Relaxed structures: PdTa2S4Se2

In PdTa2S4Se2, a fraction x of the Se atoms was replaced by Te. Every composition used one cell of 9 atoms with 2 of these sites, and the atoms and the lattice relaxed.

PdTa2S4Se2 (C2/m), relaxed in r2SCAN+D3(BJ) (VASP):
{"group": "C2/m", "cell": {"a": 12.155, "b": 3.303, "c": 9.982, "beta": 114.68}, "sites": [["Pd", "2a", 0, 0, 0], ["S", "4i", 0.166, 0.5, 0.5459], ["S", "4i", 0.2099, 0, 0.1265], ["Se", "4i", 0.0034, 0, 0.2478], ["Ta", "4i", 0.1829, 0.5, 0.295]]}

PdTa2S4Se2 (C2/m), relaxed in rev-vdW-DF2 (VASP):
{"group": "C2/m", "cell": {"a": 12.194, "b": 3.294, "c": 9.97, "beta": 114.8}, "sites": [["Pd", "2a", 0, 0, 0], ["S", "4i", 0.1662, 0.5, 0.5459], ["S", "4i", 0.211, 0, 0.1254], ["Se", "4i", 0.0014, 0, 0.249], ["Ta", "4i", 0.1812, 0.5, 0.293]]}

PdTa2S4TeSe (Cm), relaxed in r2SCAN+D3(BJ) (VASP):
{"group": "Cm", "cell": {"a": 12.556, "b": 3.316, "c": 10.049, "beta": 114.64}, "sites": [["Pd", "2a", 0.0025, 0, 0.0034], ["S", "2a", 0.1668, 0.5, 0.5478], ["S", "2a", 0.2054, 0, 0.1285], ["S", "2a", 0.2979, 0.5, 0.8752], ["S", "2a", 0.3244, 0, 0.45], ["Se", "2a", 0.0045, 0, 0.2514], ["Ta", "2a", 0.1766, 0.5, 0.2938], ["Ta", "2a", 0.3135, 0, 0.7015], ["Te", "2a", 0.0085, 0, 0.7484]]}

PdTa2S4TeSe (Cm), relaxed in rev-vdW-DF2 (VASP):
{"group": "Cm", "cell": {"a": 12.585, "b": 3.312, "c": 10.002, "beta": 114.66}, "sites": [["Pd", "2a", 0.0018, 0, 0.0029], ["S", "2a", 0.1678, 0.5, 0.5488], ["S", "2a", 0.206, 0, 0.1262], ["S", "2a", 0.2964, 0.5, 0.8774], ["S", "2a", 0.3241, 0, 0.4494], ["Se", "2a", 0.0028, 0, 0.2532], ["Ta", "2a", 0.1751, 0.5, 0.2917], ["Ta", "2a", 0.3158, 0, 0.7046], ["Te", "2a", 0.0102, 0, 0.7458]]}

PdTa2S4Te2 (C2/m), relaxed in rev-vdW-DF2 (VASP):
{"group": "C2/m", "cell": {"a": 12.931, "b": 3.306, "c": 10.005, "beta": 114.24}, "sites": [["Pd", "2a", 0, 0, 0], ["S", "4i", 0.1771, 0.5, 0.5544], ["S", "4i", 0.1996, 0, 0.1234], ["Ta", "4i", 0.1771, 0.5, 0.2939], ["Te", "4i", 0.0114, 0, 0.7422]]}
